Relaxed point defects in Bi2Ti4O11 (C2/m)

Each is one defect in a periodic cell, named by the atoms that it adds and removes. Nearby atoms may have rearranged, and its site needn't be the most stable one. Unless it was free, the lattice is the bulk crystal's, which may come from another functional.

Bi in place of one O atom (Bi11O54Ti20, charge +3), loosely relaxed in r2SCAN:
85
Lattice="-6.9028 0 7.4618 -7.821 0 -7.4557 -7.3619 -9.4413 0.003" pbc="T T T"
O -12.5 -5.634 -7.083
Ti -7.164 -0.014 -5.779
O -13.834 -7.631 -5.716
O -11.09 -3.799 -4.959
O -11.092 -7.369 -4.941
O -8.476 -3.703 -4.844
O -15.927 -9.406 -4.745
O -5.456 -0.021 -4.375
O -13.033 -5.705 -4.168
Ti -12.807 -3.874 -3.953
Ti -12.812 -7.56 -3.917
Ti -9.757 -7.571 -3.545
Ti -9.73 -3.805 -3.51
Ti -9.905 -0.007 -3.364
O -9.566 -5.69 -3.251
O -17.054 -7.56 -3.119
O -9.685 -1.899 -3.139
O -14.173 -7.692 -2.677
O -6.826 -1.767 -2.639
O -11.49 -3.854 -2.454
O -14.057 -3.706 -2.55
O -4.162 -1.852 -2.46
O -11.521 -7.622 -2.448
O -11.603 -0.008 -2.433
O -8.71 -7.581 -1.82
O -16.003 -5.649 -1.806
O -8.645 -3.806 -1.801
Ti -15.656 -7.532 -1.656
O -8.715 -0.007 -1.67
Ti -8.285 -5.715 -1.625
Ti -15.642 -3.751 -1.643
Ti -8.33 -1.924 -1.623
Bi -12.229 -2.154 -1.196
Bi -12.13 -5.741 -1.054
Bi -4.782 -3.767 -1.025
Bi -4.769 -0.034 -1.049
O -10.1 -5.711 -0.384
O -17.545 -7.552 -0.333
O -10.211 -1.921 -0.348
O -2.754 -0.019 -0.327
O -14.676 -7.489 -0.017
O -7.413 -5.762 0.019
O -14.785 -3.648 0.01
O -7.335 -1.945 -0.003
O -0.067 -0.024 0.009
O -12.005 -7.529 0.426
O -12.068 -3.826 0.366
O -4.653 -1.964 0.425
Bi -15.664 -9.416 1.022
Bi -17.311 -5.76 1.036
Bi -9.975 -3.792 1.028
Bi -9.929 -7.615 1.085
Bi -2.571 -1.986 1.081
Bi -11.12 -0.161 1.13
Ti -13.621 -7.41 1.63
Ti -6.5 -5.781 1.588
Ti -13.878 -3.694 1.585
Ti -6.298 -2.041 1.643
O -6.033 -0.014 1.731
O -13.483 -5.602 1.839
O -6.135 -3.862 1.842
O -13.457 -1.853 1.817
O -10.637 -9.428 2.527
O -15.325 -7.699 2.537
O -10.628 -5.623 2.511
O -10.683 -2.071 2.478
O -7.983 -1.743 2.536
O -7.992 -5.82 2.629
O -12.485 -7.527 3.203
O -5.126 -1.929 3.205
O -12.587 -3.77 3.298
Ti -12.353 -5.601 3.53
Ti -5.038 -0.013 3.5
Ti -12.403 -1.929 3.585
Ti -9.272 -5.662 3.933
Ti -9.312 -1.884 3.911
O -9.109 -3.775 4.179
O -9.226 -0.01 4.218
O -6.375 -0.004 4.776
O -13.606 -5.759 4.916
O -11.033 -5.651 5.024
O -8.256 -1.883 5.602
Ti -7.85 -0.011 5.823
Bi -11.724 -7.347 6.292
O -9.636 -3.743 7.064

Bi in place of one O atom (Bi11O54Ti20, charge +5), loosely relaxed in r2SCAN:
85
Lattice="-6.9028 0 7.4618 -7.821 0 -7.4557 -7.3619 -9.4413 0.003" pbc="T T T"
Bi -10.261 -1.94 -6.421
Ti -6.653 -0.001 -6.035
O -13.842 -7.565 -5.649
O -15.724 -9.42 -5.157
O -11.091 -3.857 -4.978
O -11.06 -7.344 -4.926
O -8.552 -3.717 -4.846
O -5.319 0.001 -4.343
O -13.056 -5.67 -4.196
Ti -12.812 -7.569 -3.956
Ti -12.777 -3.822 -4.028
Ti -16.743 -9.437 -3.779
Ti -9.719 -7.501 -3.426
Ti -9.855 -3.682 -3.444
O -17.024 -7.625 -3.177
O -9.563 -5.617 -3.162
O -9.633 -1.823 -3.196
O -14.123 -7.648 -2.694
O -6.75 -1.802 -2.692
O -14.071 -3.802 -2.476
O -11.549 -3.742 -2.483
O -11.449 -7.57 -2.438
O -4.084 -1.877 -2.446
O -8.537 -7.569 -1.884
O -8.573 -0.002 -1.911
O -16.087 -5.717 -1.718
O -8.724 -3.727 -1.72
Ti -8.405 -5.581 -1.608
Ti -15.771 -3.861 -1.612
Ti -8.171 -1.889 -1.559
Ti -15.538 -7.554 -1.546
Bi -10.863 -0.005 -1.33
Bi -12.991 -2.494 -1.104
Bi -12.022 -9.438 -0.978
Bi -12.151 -5.895 -0.991
Bi -4.792 -3.536 -0.995
O -10.024 -5.777 -0.393
O -17.2 -7.862 -0.272
O -9.83 -1.588 -0.274
O -2.577 -0.005 -0.346
O -14.515 -0.03 -0.151
O -14.464 -7.379 -0.097
O -7.101 -2.072 -0.102
O -7.312 -5.958 -0.012
O -14.681 -3.48 -0.012
O -4.681 -5.589 0.339
O -12.045 -3.84 0.334
O -11.898 -7.572 0.453
O -4.534 -1.869 0.455
O -11.871 -0.011 0.519
Bi -17.373 -5.805 1.025
Bi -10.012 -3.6 1.003
Bi -9.808 -7.476 1.055
Bi -17.257 -9.429 1.625
Ti -6.511 -1.962 1.646
Ti -13.87 -7.484 1.652
Ti -6.555 -5.701 1.747
Ti -13.918 -3.744 1.745
O -6.138 -0.002 1.73
O -13.513 -5.621 1.821
O -6.157 -3.824 1.827
O -13.406 -1.875 1.822
O -15.453 -7.572 2.511
O -10.634 -5.608 2.483
O -10.606 -2.083 2.524
O -8.099 -1.87 2.497
O -8.092 -5.754 2.618
O -3.23 -0.007 2.761
O -12.564 -7.523 3.196
O -12.591 -3.771 3.25
O -5.207 -1.921 3.194
Ti -5.079 -0.004 3.259
Ti -12.322 -5.621 3.427
Ti -12.35 -1.872 3.497
Ti -9.401 -5.763 4.016
Ti -9.261 -1.941 4.027
O -9.148 -0.002 4.172
O -9.105 -3.83 4.286
O -13.414 -9.44 4.842
O -11.095 -5.688 4.981
O -13.612 -5.646 4.979
O -8.077 -1.877 5.564
Ti -7.688 -0.002 5.761
Bi -12.513 -6.936 6.356
O -9.565 -3.659 7.062

Bi in place of one O atom (Bi11O54Ti20, charge -1), loosely relaxed in r2SCAN:
85
Lattice="-6.9028 0 7.4618 -7.821 0 -7.4557 -7.3619 -9.4413 0.003" pbc="T T T"
O -12.493 -5.698 -7.028
Ti -14.57 -9.437 -5.753
O -14.133 -7.613 -5.425
O -11.078 -3.653 -4.976
O -11.139 -7.339 -4.883
O -8.47 -3.667 -4.845
O -8.565 -0.356 -4.637
O -13.065 -5.667 -4.262
Ti -12.836 -7.58 -3.863
Ti -12.775 -3.861 -3.946
O -5.606 -0.02 -3.89
Ti -9.803 -7.558 -3.539
Ti -9.722 -3.841 -3.508
O -9.436 -5.73 -3.351
Ti -9.856 -0.003 -3.392
O -16.942 -7.551 -3.236
O -9.866 -1.959 -2.96
O -11.442 -4.244 -2.584
O -14.015 -3.696 -2.561
O -6.796 -2.117 -2.627
O -18.925 -9.345 -2.495
O -14.084 -7.419 -2.524
O -11.485 -7.534 -2.397
O -4.146 -1.965 -2.398
O -15.928 -5.598 -1.924
O -8.683 -7.584 -1.837
O -8.637 -3.878 -1.835
O -8.678 -0.018 -1.723
Ti -15.675 -7.504 -1.623
Ti -8.236 -5.731 -1.644
Ti -15.581 -3.734 -1.645
Ti -8.302 -1.978 -1.609
Bi -11.895 -1.968 -1.211
Bi -12.186 -5.687 -1.031
Bi -4.795 -3.764 -1.035
Bi -4.795 -0.007 -1.046
O -17.343 -7.252 -0.516
O -10.105 -5.729 -0.371
O -2.775 -0.003 -0.398
O -9.831 -2.138 -0.307
O -7.23 -1.793 -0.053
O -14.708 -7.646 0
O -7.313 -5.853 -0.047
O -14.745 -3.739 0.005
O -7.553 -9.409 0.093
O -12.027 -7.604 0.438
O -12.011 -3.765 0.357
O -4.629 -1.882 0.428
Bi -11.58 0.001 0.812
Bi -9.947 -7.534 1.038
Bi -17.323 -5.691 1.048
Bi -8.678 -0.065 0.976
Bi -9.983 -3.791 1.15
Bi -2.561 -1.898 1.063
Ti -13.735 -7.495 1.637
Ti -6.512 -5.733 1.623
Ti -13.835 -3.705 1.607
Ti -6.326 -1.973 1.626
O -13.521 -5.654 1.803
O -6.124 -3.81 1.784
O -6.078 -0.014 1.783
O -13.488 -1.865 1.91
O -15.42 -7.766 2.496
O -10.643 -5.852 2.477
O -8.096 -5.595 2.487
O -8.046 -1.757 2.475
O -3.274 -0.042 2.499
O -10.652 -2.076 2.57
O -12.496 -3.813 3.136
O -12.568 -7.559 3.22
O -5.163 -1.911 3.207
Ti -12.332 -5.623 3.504
Ti -5.035 -0.011 3.488
Ti -12.389 -1.904 3.568
Ti -9.266 -5.619 3.944
Ti -9.353 -1.897 3.934
O -8.98 -3.73 4.138
O -9.217 -0.023 4.247
O -13.602 -5.669 4.845
O -10.962 -5.318 4.886
O -6.317 -0.043 4.883
O -8.24 -1.884 5.666
Ti -7.863 -0.015 5.821
Bi -11.689 -7.435 6.325
O -9.639 -3.787 7.079

Bi in place of one O atom (Bi11O54Ti20, charge +4, atomic moments summing to 0.8 μB), loosely relaxed in r2SCAN:
85
Lattice="-6.9028 0 7.4618 -7.821 0 -7.4557 -7.3619 -9.4413 0.003" pbc="T T T"
O -12.5 -5.646 -7.086
Ti -7.199 -0.012 -5.754
O -13.829 -7.654 -5.724
O -11.081 -7.497 -4.98
O -11.076 -3.786 -4.952
O -15.979 -9.438 -4.762
O -8.443 -3.64 -4.831
O -5.497 -0.021 -4.354
O -12.988 -5.719 -4.208
Ti -12.803 -3.885 -3.964
Ti -12.819 -7.564 -3.891
Ti -9.745 -7.571 -3.532
Ti -9.717 -3.797 -3.52
Ti -9.943 -0.01 -3.359
O -9.573 -5.681 -3.268
O -17.064 -7.564 -3.122
O -9.705 -1.897 -3.127
O -14.183 -7.676 -2.665
O -14.054 -3.729 -2.565
O -6.839 -1.794 -2.645
O -11.515 -7.604 -2.456
O -11.492 -3.849 -2.455
O -4.158 -1.871 -2.455
O -11.638 -0.017 -2.431
O -8.705 -7.573 -1.828
O -16.002 -5.664 -1.786
O -8.659 -3.794 -1.777
O -8.751 -0.01 -1.691
Ti -15.686 -7.552 -1.649
Ti -8.288 -5.702 -1.626
Ti -15.642 -3.766 -1.639
Ti -8.351 -1.905 -1.626
Bi -12.249 -2.205 -1.211
Bi -12.12 -5.753 -1.057
Bi -4.768 -3.76 -1.032
Bi -4.767 -0.038 -1.011
O -10.091 -5.706 -0.38
O -17.558 -7.559 -0.343
O -10.246 -1.905 -0.33
O -2.741 -0.012 -0.326
O -14.698 -7.634 0.001
O -7.404 -5.779 0.007
O -14.773 -3.64 0.004
O -7.351 -1.819 0.007
O -0.027 -0.015 -0.001
O -12.005 -7.533 0.429
O -12.063 -3.84 0.36
O -4.648 -1.952 0.424
Bi -17.317 -5.785 1.033
Bi -9.972 -3.779 1.009
Bi -15.628 -9.424 1.097
Bi -9.923 -7.609 1.106
Bi -2.558 -1.983 1.084
Bi -11.146 -0.127 1.177
Ti -13.614 -7.392 1.641
Ti -6.492 -5.801 1.576
Ti -13.86 -3.668 1.574
Ti -6.281 -2.063 1.642
O -6.095 -0.012 1.712
O -13.496 -5.587 1.825
O -6.124 -3.875 1.816
O -13.382 -1.816 1.751
O -10.672 -9.42 2.524
O -10.618 -5.643 2.513
O -10.645 -1.969 2.471
O -15.306 -7.674 2.562
O -7.973 -5.825 2.636
O -7.951 -1.781 2.565
O -12.496 -7.524 3.199
O -12.537 -3.75 3.25
O -5.131 -1.931 3.193
Ti -12.354 -5.586 3.518
Ti -5.053 -0.015 3.519
Ti -12.388 -1.921 3.605
Ti -9.264 -5.666 3.925
Ti -9.285 -1.889 3.93
O -9.113 -3.784 4.188
O -9.218 -0.011 4.21
O -6.405 -0.004 4.757
O -13.609 -5.721 4.897
O -11.035 -5.638 5.02
O -8.248 -1.889 5.618
Ti -7.856 -0.009 5.842
Bi -11.739 -7.308 6.271
O -9.628 -3.757 7.08

Bi in place of one Ti atom (Bi11O55Ti19, charge +1), loosely relaxed in r2SCAN:
85
Lattice="-6.9028 0 7.4618 -7.821 0 -7.4557 -7.3619 -9.4413 0.003" pbc="T T T"
O -12.453 -5.659 -7.076
Ti -6.836 -0.005 -5.896
O -13.851 -7.553 -5.682
O -11.036 -3.791 -4.975
O -8.447 -0.01 -5.027
O -8.419 -3.785 -4.807
O -5.579 0 -4.253
O -12.932 -5.667 -4.23
Ti -12.793 -7.557 -3.957
Ti -12.791 -3.787 -3.954
Ti -9.756 -7.572 -3.501
Ti -9.753 -3.851 -3.508
Bi -9.775 -0.002 -3.493
O -9.617 -5.689 -3.195
O -16.947 -7.462 -3.132
O -9.611 -1.983 -3.115
O -14.11 -7.557 -2.627
O -14.111 -3.738 -2.625
O -6.76 -1.886 -2.638
O -18.955 -9.431 -2.451
O -11.503 -7.551 -2.465
O -11.504 -3.804 -2.454
O -4.145 -1.893 -2.466
O -16.007 -5.629 -1.763
O -8.641 -3.813 -1.765
O -8.698 -7.563 -1.75
O -8.623 0.001 -1.71
Ti -15.576 -7.477 -1.576
Ti -8.236 -5.693 -1.608
Ti -15.602 -3.746 -1.608
Ti -8.219 -1.964 -1.574
Bi -12.152 -5.674 -1.055
Bi -4.793 -3.769 -1.055
Bi -19.529 -7.497 -1.003
Bi -12.157 -1.953 -1.012
Bi -4.786 0.001 -1.04
O -17.457 -7.538 -0.363
O -10.102 -5.658 -0.374
O -10.092 -1.901 -0.356
O -2.714 0 -0.382
O -21.966 -9.439 -0.081
O -14.717 -7.494 0.027
O -7.354 -5.708 0.012
O -14.723 -3.734 0.016
O -7.347 -1.948 0.022
O -11.992 -7.557 0.361
O -11.998 -3.783 0.38
O -4.631 -1.889 0.361
O -11.974 -0.003 0.385
Bi -17.284 -9.439 1.021
Bi -9.934 -7.517 0.991
Bi -17.301 -5.674 1.038
Bi -9.946 -3.77 1.045
Bi -2.571 -1.919 0.985
Ti -13.819 -7.526 1.65
Ti -6.469 -5.674 1.641
Ti -13.828 -3.774 1.64
Ti -6.457 -1.921 1.649
O -13.405 -5.654 1.79
O -6.044 -3.79 1.789
O -13.388 -1.895 1.775
O -6.089 -0.002 1.764
O -10.671 -9.439 2.383
O -17.94 -7.554 2.476
O -10.58 -5.655 2.481
O -10.58 -1.884 2.474
O -7.967 -5.648 2.645
O -15.318 -7.546 2.657
O -7.96 -1.897 2.651
O -12.465 -7.544 3.193
O -12.468 -3.774 3.225
O -5.1 -1.895 3.194
Ti -12.331 -5.66 3.505
Ti -12.335 -1.891 3.505
Ti -5.112 -0.001 3.466
Ti -9.3 -5.591 3.954
Ti -9.298 -1.866 3.96
O -9.186 -0.001 4.247
O -9.159 -3.755 4.261
O -6.391 -0.001 4.732
O -13.651 -5.702 4.831
O -11.046 -5.647 5.005
O -8.24 -1.875 5.708
Ti -15.188 -9.438 5.869
O -9.644 -3.781 7.084

Bi in place of one Ti atom (Bi11O55Ti19, charge -1), loosely relaxed in r2SCAN:
85
Lattice="-6.9028 0 7.4618 -7.821 0 -7.4557 -7.3619 -9.4413 0.003" pbc="T T T"
O -12.453 -5.583 -6.995
Ti -6.716 -0.004 -6.162
O -13.805 -7.563 -5.758
O -15.798 -9.426 -5.644
O -11.106 -7.381 -4.919
O -11.097 -3.783 -4.903
O -8.494 -3.544 -4.771
O -5.501 -0.001 -4.428
O -13.101 -5.71 -4.111
Ti -12.886 -7.617 -3.922
Ti -12.825 -3.845 -3.931
Bi -16.747 -9.44 -3.63
Ti -9.874 -7.566 -3.5
Ti -9.754 -3.808 -3.427
O -9.541 -5.699 -3.221
O -14.404 -7.856 -2.803
O -17.301 -7.439 -2.791
O -9.94 -2.008 -2.791
O -7.042 -1.583 -2.803
O -11.625 -7.623 -2.457
O -14.067 -3.603 -2.536
O -4.26 -1.829 -2.462
O -11.648 -0.002 -2.536
O -11.514 -4.007 -2.441
O -15.882 -5.616 -1.831
O -8.515 -3.825 -1.833
O -8.739 -7.595 -1.733
Ti -8.242 -5.725 -1.608
Ti -15.61 -3.716 -1.609
Ti -15.605 -7.485 -1.451
Ti -8.243 -1.955 -1.452
Bi -19.208 -7.546 -1.217
Bi -11.849 -1.885 -1.216
O -8.671 0.001 -1.13
Bi -12.237 -9.44 -0.852
Bi -12.201 -5.61 -0.935
Bi -4.84 -3.826 -0.942
O -14.214 -0.018 -0.479
O -10.102 -5.641 -0.396
O -2.722 -0.005 -0.386
O -17.285 -7.4 -0.181
O -9.921 -2.038 -0.184
O -7.127 -2.138 -0.051
O -14.49 -7.304 -0.049
O -7.421 -5.662 0.062
O -14.79 -3.782 0.063
O -11.723 -0.006 0.217
O -11.934 -7.538 0.42
O -4.577 -1.91 0.423
O -11.999 -3.854 0.466
Bi -9.857 -7.583 0.941
Bi -2.508 -1.865 0.953
Bi -9.711 -0.003 0.957
Bi -17.308 -5.578 1.182
Bi -9.95 -3.86 1.181
Ti -6.508 -5.736 1.649
O -6.067 0 1.615
Ti -13.838 -7.522 1.71
Ti -13.876 -3.713 1.65
O -13.362 -1.882 1.71
Ti -6.473 -1.925 1.706
O -13.511 -5.612 1.9
O -6.153 -3.832 1.902
O -3.233 0.001 2.337
O -10.651 -2.051 2.534
O -15.412 -7.607 2.56
O -10.638 -5.651 2.556
O -8.051 -1.834 2.552
O -8.031 -5.914 2.686
O -12.476 -7.533 3.174
O -5.116 -1.902 3.177
O -12.645 -3.731 3.346
Ti -4.949 -0.001 3.39
Ti -12.364 -5.601 3.524
Ti -12.426 -1.831 3.538
Ti -9.295 -5.637 4.023
Ti -9.411 -1.872 3.955
O -9.084 -3.751 4.227
O -9.249 -0.001 4.182
O -13.879 -9.43 4.39
O -13.607 -5.838 4.923
O -11.054 -5.445 5.021
O -8.278 -1.848 5.704
Ti -7.71 -0.001 5.694
O -9.642 -3.792 7.06
